Relaxed point defects in In4Sn3O12 (P-1)

Each is one defect in a periodic cell, named by the atoms that it adds and removes. Nearby atoms may have rearranged, and its site needn't be the most stable one. Unless it was free, the lattice is the bulk crystal's, which may come from another functional.

One interstitial Cl atom (ClIn24O72Sn18, atomic moments summing to 0.9 μB), loosely relaxed in r2SCAN:
115
Lattice="-7.188 6.1931 -0.0089 2.095 2.4184 -12.0969 -11.3366 -6.1998 -0.0057" pbc="T T T"
O -10.971 3.165 -11.684
O -8.843 4.813 -11.711
O -10.062 -2.852 -11.604
O -7.682 -1.748 -11.592
O -4.799 3.357 -11.63
O -2.653 4.908 -11.648
In -12.85 4.124 -11.495
In -6.711 4.237 -11.484
In -0.612 4.261 -11.452
Cl -9.18 0.299 -11.444
Sn -4.72 1.289 -11
O -6.753 1.619 -10.981
Sn -5.803 7.509 -11
O -0.702 1.534 -10.918
O -13.212 1.621 -10.899
Sn -11.21 1.338 -10.659
O -4.448 -0.595 -10.231
O -5.48 5.661 -10.184
O -10.956 -0.609 -10.032
In -9.78 4.411 -9.875
In -3.617 4.405 -9.86
In -8.782 -1.869 -9.829
O -3.479 2.145 -9.623
O -15.86 2.155 -9.607
O -9.686 2.263 -9.506
O -7.458 3.83 -9.468
O -1.406 3.792 -9.396
O -6.408 -2.376 -9.342
Sn -7.683 1.816 -9.076
Sn -13.94 1.838 -8.985
Sn -1.527 1.804 -9.03
O -14.217 -0.16 -8.557
O -8.123 -0.153 -8.633
O -11.98 1.38 -8.584
O -9.053 6.018 -8.623
O -5.805 1.296 -8.525
O 0.369 1.339 -8.504
In -5.482 -0.815 -8.269
In -6.524 5.399 -8.293
In -11.76 -0.867 -8.173
O -4.665 4.182 -7.975
O -9.835 -2.005 -7.95
O -10.833 4.228 -7.949
In -9.62 -3.946 -7.178
In -4.432 2.237 -7.216
In -10.583 2.269 -7.218
O -2.257 2.036 -7.094
O -14.644 2.111 -7.097
O -8.402 2.085 -7.135
Sn -14.871 -0.728 -6.666
Sn -8.687 -0.661 -6.684
Sn -9.672 5.53 -6.685
O -6.675 -1.311 -6.576
O -7.668 4.857 -6.596
O -5.345 6.354 -6.554
O -12.86 -1.385 -6.528
O -10.529 0.188 -6.526
O -4.316 0.179 -6.536
O -11.123 -3.98 -5.577
O -12.138 2.229 -5.59
O -5.945 2.24 -5.591
O -9.784 3.74 -5.56
O -8.8 -2.426 -5.54
Sn -7.772 3.086 -5.458
O -3.626 3.7 -5.535
Sn -6.78 -3.084 -5.435
Sn -1.62 3.049 -5.404
O -14.213 0.302 -5.035
O -1.835 0.29 -4.966
O -8.009 0.367 -5.017
In -5.833 0.166 -4.946
In -6.858 6.33 -4.943
In -12.04 0.164 -4.848
O -5.596 -1.777 -4.182
O -6.623 4.402 -4.16
O -11.786 -1.806 -4.145
In -9.93 -3.013 -3.855
In -10.928 3.233 -3.878
In -4.789 3.188 -3.844
O -16.849 1.028 -3.618
O -4.465 1.068 -3.612
O -7.395 -3.63 -3.536
O -10.653 1.099 -3.527
O -2.162 2.531 -3.473
O -8.382 2.599 -3.53
Sn -14.953 0.559 -3.129
Sn -8.705 0.635 -3.096
Sn -2.58 0.576 -3.047
O -8.846 -1.4 -2.834
O -15.111 -1.482 -2.747
O -10.002 4.767 -2.679
O -13.012 0.311 -2.589
O -6.778 0.232 -2.446
O -0.653 0.2 -2.401
In -12.842 -2.003 -2.258
In -6.595 -1.988 -2.298
In -7.648 4.202 -2.249
O -11.966 3.004 -1.967
O -10.808 -3.291 -1.921
O -5.807 2.962 -1.931
O -11.375 -0.842 -1.2
O -15.696 0.691 -1.232
O -9.46 0.896 -1.197
O -3.419 0.871 -1.169
Sn -11.629 1.157 -1.249
Sn -10.61 -5.142 -1.11
Sn -5.491 1.126 -1.095
In -9.445 -1.682 -0.848
In -15.86 -1.781 -0.686
In -3.508 -1.825 -0.629
O -7.557 -2.516 -0.507
O -5.393 -0.924 -0.456
O -8.63 3.751 -0.458
O -13.81 -2.321 -0.405
O -6.44 5.25 -0.45

One interstitial Cl atom (ClIn24O72Sn18, charge +2, atomic moments summing to 0.9 μB), loosely relaxed in r2SCAN:
115
Lattice="-7.188 6.1931 -0.0089 2.095 2.4184 -12.0969 -11.3366 -6.1998 -0.0057" pbc="T T T"
O -10.099 -2.859 -11.918
O -7.759 -1.425 -11.772
O -10.998 3.378 -11.756
O -8.813 4.879 -11.696
O -4.896 3.319 -11.591
O -2.714 4.881 -11.633
In -0.688 4.201 -11.493
In -12.846 4.277 -11.53
In -6.757 4.27 -11.474
Sn -10.958 1.408 -11.133
Sn -5.763 7.496 -11.053
Cl -9.263 -0.877 -10.996
O -13.004 1.572 -10.975
O -0.639 1.646 -10.956
Sn -4.775 1.309 -10.946
O -6.886 1.447 -10.917
O -4.416 -0.548 -10.187
O -10.89 -0.426 -10.183
O -5.488 5.671 -10.187
O -15.643 2.136 -9.897
In -9.741 4.413 -9.889
O -9.621 2.175 -9.759
In -3.667 4.394 -9.842
O -3.408 2.202 -9.648
O -7.46 3.826 -9.451
O -6.253 -2.408 -9.438
O -1.26 3.859 -9.427
In -8.292 -2.119 -9.168
Sn -13.768 1.687 -9.086
Sn -7.689 1.818 -9.055
Sn -1.461 1.851 -9.037
O -14.234 -0.198 -8.557
O -5.75 1.351 -8.589
O 0.476 1.403 -8.56
O -8.969 6.052 -8.617
O -8.024 -0.154 -8.459
O -11.936 1.292 -8.438
In -6.539 5.421 -8.284
In -11.691 -0.831 -8.189
In -5.398 -0.769 -8.241
O -10.754 4.196 -7.99
O -4.689 4.201 -7.954
O -9.879 -1.998 -7.844
O -14.692 2.357 -7.338
In -10.609 2.265 -7.151
In -4.413 2.253 -7.213
O -8.448 2.094 -7.149
O -2.225 2.124 -7.131
In -9.671 -3.967 -7.048
Sn -14.875 -0.747 -6.654
Sn -9.634 5.5 -6.696
O -6.638 -1.315 -6.563
O -4.275 0.174 -6.572
O -7.65 4.838 -6.575
O -12.851 -1.351 -6.52
Sn -8.678 -0.614 -6.546
O -5.345 6.364 -6.493
O -10.507 0.19 -6.44
O -12.153 2.227 -5.572
O -5.955 2.211 -5.622
O -11.127 -4.001 -5.486
O -8.778 -2.443 -5.501
O -9.794 3.727 -5.539
O -3.634 3.717 -5.518
Sn -6.784 -3.116 -5.444
Sn -7.778 3.056 -5.444
Sn -1.624 3.06 -5.404
O -14.249 0.426 -5.075
In -5.813 0.137 -4.958
O -1.864 0.314 -5
In -12.055 0.158 -4.859
O -7.985 0.383 -4.945
In -6.893 6.303 -4.876
O -5.638 -1.795 -4.153
O -6.623 4.363 -4.154
O -11.795 -1.804 -4.149
In -9.928 -2.98 -3.816
In -10.961 3.23 -3.844
In -4.788 3.175 -3.832
O -4.507 1.054 -3.622
O -7.43 -3.627 -3.509
O -16.887 1.024 -3.484
O -10.686 1.084 -3.497
O -2.232 2.541 -3.492
O -8.412 2.574 -3.506
Sn -14.924 0.577 -3.094
Sn -2.632 0.566 -3.078
Sn -8.746 0.614 -3.043
O -15.172 -1.434 -2.72
O -8.97 -1.401 -2.733
O -10.025 4.761 -2.674
O -12.995 0.208 -2.545
O -0.685 0.177 -2.523
O -6.838 0.204 -2.396
In -12.82 -2.023 -2.277
In -6.64 -1.997 -2.257
In -7.665 4.169 -2.268
O -10.935 -3.236 -1.926
O -5.812 2.929 -1.921
O -12 2.976 -1.943
Sn -10.573 -5.157 -1.353
O -15.688 0.823 -1.18
O -3.477 0.841 -1.19
Sn -11.64 1.119 -1.227
O -9.55 0.793 -1.141
Sn -5.552 1.091 -1.076
In -15.873 -1.841 -0.677
In -9.642 -1.698 -0.724
In -3.535 -1.799 -0.629
O -11.591 -0.898 -0.582
O -6.427 5.281 -0.566
O -13.795 -2.462 -0.493
O -7.621 -2.436 -0.469
O -8.625 3.761 -0.465
O -5.422 -0.919 -0.407

One interstitial N atom (In24NO72Sn18, charge -3), loosely relaxed in r2SCAN:
115
Lattice="-7.188 6.1931 -0.0089 2.095 2.4184 -12.0969 -11.3366 -6.1998 -0.0057" pbc="T T T"
O -10.88 3.216 -11.814
O -10.066 -2.87 -11.715
O -7.652 -1.773 -11.699
O -2.57 4.989 -11.67
O -4.685 3.509 -11.638
O -8.819 4.891 -11.643
In -12.8 4.015 -11.485
In -6.715 4.188 -11.468
In -0.609 4.214 -11.443
O -6.604 1.925 -11.188
Sn -10.669 1.208 -11.057
Sn -4.716 1.287 -11.002
Sn -5.787 7.547 -10.986
O -12.874 1.62 -10.887
O -0.721 1.643 -10.938
N -8.736 0.483 -10.756
O -4.427 -0.574 -10.191
O -5.547 5.67 -10.177
O -11.008 -0.624 -10.11
In -8.837 -1.568 -9.94
In -9.816 4.431 -9.857
In -3.63 4.435 -9.912
O -15.796 2.266 -9.7
O -3.48 2.158 -9.631
O -7.554 3.769 -9.459
O -6.318 -2.379 -9.399
O -9.958 2.352 -9.402
O -1.447 3.819 -9.36
Sn -7.838 1.688 -9.258
Sn -13.864 1.846 -9.059
Sn -1.534 1.827 -9.035
O -5.85 1.325 -8.692
O -14.367 -0.126 -8.645
O 0.385 1.357 -8.567
O -9.026 6.035 -8.606
O -7.909 -0.255 -8.372
In -5.579 -0.786 -8.258
In -6.595 5.366 -8.322
In -11.735 -0.825 -8.201
O -12.177 1.256 -8.163
O -9.86 -1.974 -7.974
O -4.706 4.174 -8.006
O -10.887 4.298 -7.882
In -4.508 2.232 -7.289
In -9.614 -3.927 -7.242
O -8.452 2.095 -7.175
O -14.676 2.16 -7.151
In -10.622 2.283 -7.24
O -2.292 2.031 -7.107
Sn -14.893 -0.714 -6.735
Sn -2.535 -0.655 -6.672
O -12.889 -1.382 -6.568
Sn -8.688 -0.719 -6.595
O -7.7 4.863 -6.595
O -5.376 6.352 -6.585
O -6.608 -1.383 -6.466
O -10.493 0.169 -6.465
O -4.359 0.238 -6.538
O -11.133 -4.002 -5.616
O -5.981 2.212 -5.615
O -3.645 3.722 -5.563
O -8.824 -2.467 -5.502
O -12.135 2.243 -5.499
Sn -7.812 3.063 -5.497
O -9.812 3.753 -5.533
Sn -6.792 -3.145 -5.419
Sn -1.625 3.049 -5.445
O -14.247 0.342 -5.106
O -1.859 0.279 -4.973
In -6.873 6.325 -4.964
In -5.848 0.125 -4.906
In -12.044 0.159 -4.904
O -8.009 0.288 -4.945
O -11.744 -1.823 -4.209
O -6.63 4.392 -4.19
O -5.646 -1.794 -4.074
In -4.802 3.189 -3.877
In -9.894 -3.008 -3.777
In -10.96 3.212 -3.847
O -16.872 1.003 -3.601
O -10.651 1.06 -3.568
O -4.462 1.069 -3.628
O -8.369 2.561 -3.562
O -7.471 -3.648 -3.517
O -2.14 2.52 -3.515
Sn -14.952 0.514 -3.165
Sn -2.577 0.566 -3.053
Sn -8.741 0.583 -3.041
O -15.084 -1.52 -2.771
O -13.006 0.284 -2.703
O -10.031 4.755 -2.67
O -8.931 -1.424 -2.609
O -0.65 0.137 -2.44
O -6.797 0.239 -2.421
In -12.742 -1.973 -2.323
In -7.645 4.14 -2.256
In -6.706 -2.007 -2.221
O -12.011 2.977 -1.95
O -5.788 2.969 -1.963
O -10.896 -3.352 -1.907
O -15.657 0.597 -1.256
Sn -11.615 1.12 -1.302
O -9.512 1.204 -1.281
O -3.426 0.873 -1.192
Sn -10.605 -5.219 -1.139
Sn -5.477 1.152 -1.118
O -11.42 -0.841 -1.048
In -3.518 -1.858 -0.609
In -15.727 -1.723 -0.639
O -13.65 -2.408 -0.503
In -9.711 -1.979 -0.469
O -5.412 -0.921 -0.461
O -7.604 -2.601 -0.43
O -8.612 3.822 -0.437
O -6.368 5.214 -0.436

One interstitial N atom (In24NO72Sn18, charge -1), loosely relaxed in r2SCAN:
115
Lattice="-7.188 6.1931 -0.0089 2.095 2.4184 -12.0969 -11.3366 -6.1998 -0.0057" pbc="T T T"
O -8.809 4.818 -11.698
O -10.028 -2.871 -11.643
O -7.883 -1.259 -11.613
O -4.875 3.34 -11.647
O -2.661 4.785 -11.644
In -0.574 4.235 -11.455
In -5.835 -1.822 -11.415
In -6.765 4.224 -11.438
N -11.236 3.286 -11.125
Sn -4.793 1.364 -10.968
Sn -5.781 7.496 -10.996
Sn -10.987 1.261 -10.889
O -6.886 1.622 -10.889
O -0.673 1.561 -10.914
O -13.15 1.262 -10.839
O -5.467 5.654 -10.165
O -10.633 -0.581 -10.142
O -4.536 -0.441 -10.134
In -9.82 4.372 -9.876
In -8.785 -1.789 -9.802
In -3.617 4.432 -9.823
O -3.44 2.241 -9.652
O -15.839 2.186 -9.649
O -9.597 2.071 -9.467
O -6.541 -2.358 -9.378
O -1.268 3.846 -9.404
O -7.485 3.859 -9.398
Sn -13.886 1.811 -9.036
Sn -7.663 1.83 -8.982
Sn -1.513 1.832 -9.033
O -9.093 6.047 -8.619
O -14.247 -0.167 -8.546
O -8.005 -0.172 -8.542
O -11.974 1.334 -8.507
O 0.373 1.341 -8.484
O -5.773 1.371 -8.47
In -6.515 5.405 -8.264
In -11.685 -0.798 -8.232
In -5.516 -0.797 -8.249
O -9.825 -1.998 -7.915
O -10.838 4.205 -7.936
O -4.669 4.199 -7.927
In -9.593 -3.949 -7.169
In -10.559 2.236 -7.228
O -14.614 2.105 -7.123
O -2.254 2.114 -7.108
In -4.42 2.267 -7.15
O -8.382 2.078 -7.046
Sn -9.67 5.519 -6.687
Sn -14.852 -0.678 -6.644
Sn -8.649 -0.702 -6.643
O -7.659 4.868 -6.564
O -6.632 -1.36 -6.542
O -12.828 -1.33 -6.537
O -10.474 0.174 -6.488
O -4.304 0.184 -6.509
O -5.347 6.368 -6.527
O -11.115 -3.98 -5.567
O -12.102 2.213 -5.557
O -8.762 -2.478 -5.501
O -5.928 2.235 -5.525
O -9.766 3.756 -5.534
O -3.61 3.756 -5.493
Sn -13.946 3.048 -5.412
Sn -7.752 3.105 -5.409
Sn -1.596 3.087 -5.412
O -7.986 0.275 -4.96
O -1.836 0.324 -4.979
O -14.241 0.368 -5.002
In -12.041 0.144 -4.862
In -5.819 0.137 -4.908
In -6.848 6.352 -4.9
O -11.759 -1.83 -4.157
O -5.613 -1.8 -4.142
O -6.612 4.412 -4.124
In -10.914 3.246 -3.878
In -9.924 -3.003 -3.811
In -4.747 3.195 -3.796
O -4.476 1.048 -3.562
O -16.815 1.068 -3.595
O -10.638 1.068 -3.501
O -8.353 2.543 -3.502
O -2.232 2.574 -3.485
O -7.346 -3.641 -3.444
Sn -8.699 0.557 -3.062
Sn -2.571 0.584 -3.052
Sn -14.932 0.58 -3.012
O -9.005 -1.434 -2.683
O -12.926 0.155 -2.699
O -9.924 4.768 -2.683
O -15.174 -1.427 -2.623
O -6.782 0.174 -2.423
O -0.628 0.236 -2.439
In -12.797 -2 -2.228
In -6.596 -2.033 -2.203
In -7.645 4.197 -2.232
O -11.876 3.018 -2.006
O -10.971 -3.24 -1.906
O -5.795 2.925 -1.906
Sn -11.525 1.101 -1.364
O -9.478 0.813 -1.173
O -3.393 0.827 -1.164
Sn -10.685 -5.084 -1.083
O -15.831 0.865 -1.137
Sn -5.483 1.071 -1.09
In -15.887 -1.872 -0.607
In -9.725 -1.753 -0.621
In -3.499 -1.847 -0.62
O -11.613 -0.848 -0.505
O -6.443 5.253 -0.462
O -13.768 -2.469 -0.439
O -7.666 -2.345 -0.438
O -5.387 -0.938 -0.418
O -13.286 1.305 -0.428
O -8.615 3.732 -0.443

One interstitial N atom (In24NO72Sn18, charge +1), loosely relaxed in r2SCAN:
115
Lattice="-7.188 6.1931 -0.0089 2.095 2.4184 -12.0969 -11.3366 -6.1998 -0.0057" pbc="T T T"
O -9.99 -2.981 -11.74
O -4.86 3.345 -11.655
O -11.031 3.516 -11.691
O -2.605 4.766 -11.655
O -8.8 4.911 -11.691
O -7.825 -1.355 -11.645
In -5.763 -1.853 -11.512
In -6.737 4.259 -11.484
N -10.438 -0.149 -11.401
In -0.669 3.79 -11.433
Sn -5.699 7.473 -11.069
Sn -4.787 1.342 -10.996
O -13.034 1.573 -11.035
O -6.884 1.605 -10.938
O -0.667 1.606 -10.91
Sn -10.987 1.717 -10.816
O -10.74 -0.96 -10.282
O -4.474 -0.494 -10.177
O -5.41 5.67 -10.189
In -9.764 4.563 -9.884
In -8.718 -1.861 -9.849
In -3.606 4.393 -9.85
O -15.752 2.163 -9.708
O -3.429 2.19 -9.673
O -9.53 2.388 -9.642
O -6.393 -2.371 -9.45
O -7.376 3.893 -9.43
O -1.343 3.804 -9.35
Sn -13.837 1.816 -9.084
Sn -1.506 1.821 -8.972
Sn -7.631 1.878 -9.035
O -11.815 1.361 -8.762
O -8.132 -0.105 -8.671
O -14.115 -0.156 -8.598
O -9.041 6.057 -8.568
O -5.757 1.353 -8.519
O 0.407 1.354 -8.491
In -11.72 -0.818 -8.264
In -5.468 -0.786 -8.268
In -6.463 5.425 -8.263
O -9.829 -1.984 -7.987
O -10.816 4.215 -7.984
O -4.6 4.213 -7.945
In -9.589 -3.919 -7.166
O -14.579 2.11 -7.175
In -10.573 2.278 -7.208
In -4.416 2.259 -7.155
O -8.401 2.08 -7.123
O -2.259 2.098 -7.07
Sn -14.82 -0.689 -6.666
Sn -8.68 -0.644 -6.719
Sn -9.667 5.503 -6.66
O -6.679 -1.312 -6.624
O -10.531 0.199 -6.58
O -7.642 4.85 -6.575
O -12.82 -1.341 -6.548
O -4.306 0.164 -6.528
O -5.302 6.384 -6.542
O -8.794 -2.445 -5.574
O -12.144 2.226 -5.638
O -5.934 2.221 -5.578
O -9.781 3.721 -5.557
O -11.101 -3.973 -5.545
Sn -6.782 -3.089 -5.463
O -3.603 3.757 -5.485
Sn -7.749 3.085 -5.438
Sn -1.593 3.085 -5.385
O -14.213 0.311 -4.984
O -8.039 0.296 -5.003
O -1.815 0.296 -4.984
In -12.038 0.161 -4.891
In -5.854 0.153 -4.927
In -6.835 6.329 -4.925
O -5.642 -1.799 -4.187
O -11.777 -1.789 -4.141
O -6.56 4.392 -4.142
In -10.973 3.233 -3.883
In -9.895 -3.002 -3.829
In -4.72 3.182 -3.799
O -16.85 1.01 -3.556
O -4.468 1.044 -3.606
O -10.682 1.105 -3.564
O -7.443 -3.617 -3.544
O -8.332 2.547 -3.533
O -2.204 2.548 -3.462
Sn -14.938 0.573 -3.055
Sn -8.76 0.587 -3.083
Sn -2.57 0.551 -3.082
O -9.018 -1.407 -2.675
O -9.968 4.722 -2.727
O -15.032 -1.498 -2.53
O -6.818 0.179 -2.485
O -0.648 0.184 -2.45
O -13.004 0.269 -2.531
In -6.695 -2.011 -2.271
In -7.626 4.177 -2.269
In -12.763 -1.981 -2.227
O -12.01 3.006 -1.967
O -10.939 -3.253 -1.932
O -5.776 2.899 -1.919
Sn -10.635 -5.124 -1.156
O -3.464 0.682 -1.21
O -15.739 0.922 -1.201
O -9.528 0.96 -1.216
Sn -11.621 1.167 -1.245
Sn -5.533 1.04 -1.138
In -3.514 -1.795 -0.674
In -15.839 -1.963 -0.595
In -9.772 -1.819 -0.614
O -11.597 -0.773 -0.642
O -7.662 -2.38 -0.459
O -8.608 3.781 -0.463
O -6.337 5.224 -0.527
O -5.427 -0.947 -0.439
O -13.554 -2.867 -0.347

One interstitial N atom (In24NO72Sn18, charge +3), loosely relaxed in r2SCAN:
115
Lattice="-7.188 6.1931 -0.0089 2.095 2.4184 -12.0969 -11.3366 -6.1998 -0.0057" pbc="T T T"
O -11.007 3.365 -11.777
O -8.809 4.863 -11.735
O -2.656 4.889 -11.655
O -10.048 -2.793 -11.614
O -4.842 3.352 -11.647
In -12.851 4.31 -11.594
O -7.731 -1.388 -11.542
In -6.724 4.264 -11.513
In -0.616 4.275 -11.483
Sn -10.94 1.381 -11.092
Sn -4.752 1.324 -11.046
Sn -5.791 7.505 -11.048
O -13.049 1.507 -10.873
O -0.67 1.477 -10.927
O -6.831 1.57 -10.949
O -4.545 -0.521 -10.178
O -5.369 5.708 -10.164
O -10.779 -0.409 -10.078
In -9.768 4.414 -9.971
In -8.998 -1.69 -9.937
In -3.597 4.352 -9.885
O -9.595 2.214 -9.74
O -3.433 2.155 -9.678
O -15.85 2.274 -9.693
O -1.273 3.742 -9.451
O -7.45 3.902 -9.477
O -13.204 3.644 -9.297
N -11.893 3.119 -9.153
Sn -14.063 1.665 -9.094
Sn -1.52 1.738 -9.074
Sn -7.691 1.88 -9.097
O -7.952 -0.184 -8.65
O -9.241 5.942 -8.609
O -13.954 -0.251 -8.54
O 0.348 1.279 -8.462
O -5.803 1.512 -8.502
O -12.062 1.867 -8.446
In -5.623 -0.565 -8.259
In -6.423 5.372 -8.282
In -11.723 -0.967 -8.23
O -11.231 3.939 -8.221
O -9.813 -2.015 -7.99
O -4.553 4.203 -7.97
In -9.618 -3.958 -7.166
O -14.644 2.068 -7.174
O -8.42 2.153 -7.154
O -2.224 1.892 -7.064
In -4.418 2.272 -7.131
In -10.519 2.267 -6.944
Sn -8.674 -0.714 -6.703
O -10.554 0.161 -6.655
O -6.674 -1.35 -6.61
Sn -14.79 -0.761 -6.628
Sn -2.368 -0.376 -6.584
O -4.325 0.12 -6.59
O -7.627 4.963 -6.571
O -12.806 -1.479 -6.517
O -5.258 6.336 -6.543
O -9.839 3.907 -5.668
O -11.068 -3.996 -5.553
O -8.782 -2.47 -5.561
O -5.964 2.225 -5.567
Sn -6.768 -3.121 -5.469
O -12.127 2.194 -5.523
Sn -7.752 3.166 -5.476
O -3.593 3.643 -5.524
Sn -1.576 2.982 -5.343
O -14.171 0.273 -4.994
O -8.061 0.314 -5.039
In -12.023 0.097 -4.851
In -5.867 0.161 -4.889
O -1.745 0.424 -4.862
In -6.752 6.343 -4.899
O -5.626 -1.794 -4.194
O -6.608 4.401 -4.154
O -11.735 -1.846 -4.122
In -10.927 3.251 -3.857
In -9.867 -3 -3.809
In -4.751 3.187 -3.801
O -10.669 1.071 -3.575
O -4.446 1.059 -3.608
O -8.475 2.609 -3.614
O -7.399 -3.65 -3.543
O -16.843 1.054 -3.51
O -2.209 2.578 -3.41
Sn -14.923 0.561 -3.071
Sn -8.754 0.594 -3.106
Sn -2.568 0.601 -2.977
O -15.17 -1.439 -2.677
O -8.951 -1.416 -2.698
O -9.982 4.774 -2.694
O -12.974 0.19 -2.51
O -6.803 0.249 -2.519
In -6.643 -1.99 -2.309
O -0.651 0.197 -2.348
In -7.667 4.187 -2.284
In -12.759 -2.006 -2.228
O -11.983 2.972 -1.98
O -10.894 -3.245 -1.852
O -5.829 2.957 -1.923
O -15.723 0.809 -1.165
O -9.536 0.859 -1.211
Sn -11.62 1.111 -1.233
Sn -10.621 -5.108 -1.101
O -3.436 0.832 -1.135
Sn -5.516 1.108 -1.129
In -3.523 -1.822 -0.664
In -15.868 -1.81 -0.646
In -9.665 -1.803 -0.648
O -7.598 -2.415 -0.508
O -11.549 -0.907 -0.514
O -5.413 -0.914 -0.495
O -8.598 3.748 -0.477
O -13.768 -2.413 -0.444
O -6.401 5.306 -0.409

One interstitial N atom (In24NO72Sn18, charge +5), loosely relaxed in r2SCAN:
115
Lattice="-7.188 6.1931 -0.0089 2.095 2.4184 -12.0969 -11.3366 -6.1998 -0.0057" pbc="T T T"
O -4.189 7.763 -12.053
O -10.959 3.359 -11.724
O -4.714 3.403 -11.702
O -8.802 4.783 -11.65
In -12.875 4.118 -11.575
In -6.719 4.14 -11.558
O -10.118 -2.761 -11.493
O -7.719 -1.457 -11.505
In -0.667 4.419 -11.43
O -2.61 5.455 -11.263
Sn -4.769 1.213 -11.08
Sn -10.882 1.39 -11.091
O -6.804 1.606 -10.973
O -0.865 1.555 -10.984
O -12.957 1.843 -10.936
Sn -6.033 7.592 -10.879
O -4.623 -0.651 -10.158
O -10.816 -0.379 -10.074
Sn -14.567 0.885 -10.134
O -5.082 5.911 -10.047
In -8.961 -1.7 -9.858
In -3.615 4.135 -9.91
In -9.829 4.418 -9.866
O -3.493 2.014 -9.716
O -9.648 2.213 -9.596
O -15.861 2.296 -9.494
O -7.28 3.867 -9.497
O -1.38 3.759 -9.449
Sn -1.576 1.746 -9.053
Sn -7.64 1.859 -9.055
O -13.522 3.634 -9.02
O 0.38 1.321 -8.706
O -7.996 -0.171 -8.649
O -9.044 5.983 -8.604
O -13.921 -0.118 -8.499
O -5.773 1.421 -8.445
O -12.289 1.969 -8.371
N -13.317 2.653 -8.257
In -6.415 5.384 -8.303
In -11.794 -0.88 -8.244
In -5.38 -0.623 -8.134
O -9.892 -1.961 -7.956
O -4.528 4.191 -7.987
O -10.801 4.258 -7.907
O -14.203 2.344 -7.401
In -9.644 -3.928 -7.308
O -2.248 1.995 -7.105
O -8.331 2.161 -7.119
In -4.433 2.285 -7.077
In -10.449 2.375 -7.073
Sn -14.769 -0.745 -6.681
Sn -8.662 -0.692 -6.738
O -10.547 0.266 -6.735
O -5.196 6.455 -6.689
Sn -2.423 -0.574 -6.617
O -7.572 4.942 -6.568
O -12.799 -1.428 -6.505
O -6.612 -1.294 -6.542
O -4.276 0.226 -6.406
O -11.09 -3.995 -5.666
O -8.675 -2.64 -5.687
O -12.075 2.276 -5.56
O -5.951 2.223 -5.469
O -3.6 3.702 -5.51
O -9.725 3.824 -5.5
Sn -1.586 2.985 -5.384
Sn -7.743 3.155 -5.405
Sn -6.673 -3.034 -5.3
O -14.156 0.464 -5.125
In -11.996 0.124 -4.965
O -8.106 0.243 -5.034
In -6.78 6.336 -4.992
O -1.781 0.352 -4.871
In -5.878 0.163 -4.846
O -11.72 -1.841 -4.161
O -5.554 -1.763 -4.088
O -6.657 4.42 -4.093
In -9.882 -3.039 -3.875
In -10.875 3.214 -3.812
In -4.797 3.196 -3.82
O -16.813 1.051 -3.684
O -10.723 1.032 -3.577
O -7.372 -3.626 -3.459
O -8.445 2.532 -3.52
O -4.518 1.047 -3.402
O -2.172 2.536 -3.433
Sn -14.922 0.577 -3.163
Sn -8.825 0.522 -3.13
Sn -2.543 0.596 -2.932
O -15.121 -1.437 -2.846
O -8.989 -1.485 -2.713
O -6.886 0.19 -2.567
O -9.984 4.785 -2.58
O -13.021 0.164 -2.466
In -12.717 -2.023 -2.265
In -6.624 -2.024 -2.236
In -7.738 4.116 -2.219
O -0.65 0.113 -2.146
O -11.948 2.92 -1.946
O -10.9 -3.309 -1.845
O -5.799 3.018 -1.83
Sn -5.528 1.039 -1.344
O -15.809 0.693 -1.245
O -9.552 0.824 -1.231
Sn -11.631 1.064 -1.208
O -3.501 1.049 -1.049
Sn -10.677 -5.119 -0.946
In -15.8 -1.664 -0.866
In -9.656 -1.882 -0.658
O -5.459 -0.966 -0.579
In -10.753 4.251 -0.613
O -7.619 -2.539 -0.476
O -13.779 -2.333 -0.48
O -11.506 -0.938 -0.479
O -8.58 3.74 -0.322
